Relaxed crystal structures

MgPt4Cu (Cmmm), relaxed in r2SCAN:
{"group": "Cmmm", "cell": {"a": 3.903, "b": 11.637, "c": 3.877}, "sites": [["Mg", "2a", 0, 0, 0], ["Pt", "4i", 0, 0.3399, 0], ["Pt", "4j", 0, 0.163, 0.5], ["Cu", "2c", 0.5, 0, 0.5]]}

Pt4AuZn (Cmmm), relaxed in r2SCAN:
{"group": "Cmmm", "cell": {"a": 3.919, "b": 11.891, "c": 3.942}, "sites": [["Zn", "2a", 0, 0, 0], ["Pt", "4i", 0, 0.3355, 0], ["Pt", "4j", 0, 0.1675, 0.5], ["Au", "2c", 0.5, 0, 0.5]]}

MgPt4Au (Cmmm), relaxed in r2SCAN:
{"group": "Cmmm", "cell": {"a": 3.929, "b": 12.113, "c": 3.935}, "sites": [["Mg", "2a", 0, 0, 0], ["Pt", "4i", 0, 0.3351, 0], ["Pt", "4j", 0, 0.1695, 0.5], ["Au", "2c", 0.5, 0, 0.5]]}

MgPd4Ag (Cmmm), relaxed in r2SCAN:
{"group": "Cmmm", "cell": {"a": 3.982, "b": 11.695, "c": 3.977}, "sites": [["Mg", "2a", 0, 0, 0], ["Pd", "4i", 0, 0.3333, 0], ["Pd", "4j", 0, 0.1668, 0.5], ["Ag", "2c", 0.5, 0, 0.5]]}

MgPd4Cu (Cmmm), relaxed in r2SCAN:
{"group": "Cmmm", "cell": {"a": 3.967, "b": 11.086, "c": 3.944}, "sites": [["Mg", "2a", 0, 0, 0], ["Pd", "4i", 0, 0.3396, 0], ["Pd", "4j", 0, 0.1606, 0.5], ["Cu", "2c", 0.5, 0, 0.5]]}

MgPt4Ag (Cmmm), relaxed in r2SCAN:
{"group": "Cmmm", "cell": {"a": 3.923, "b": 12.153, "c": 3.921}, "sites": [["Mg", "2a", 0, 0, 0], ["Pt", "4i", 0, 0.3341, 0], ["Pt", "4j", 0, 0.1682, 0.5], ["Ag", "2c", 0.5, 0, 0.5]]}
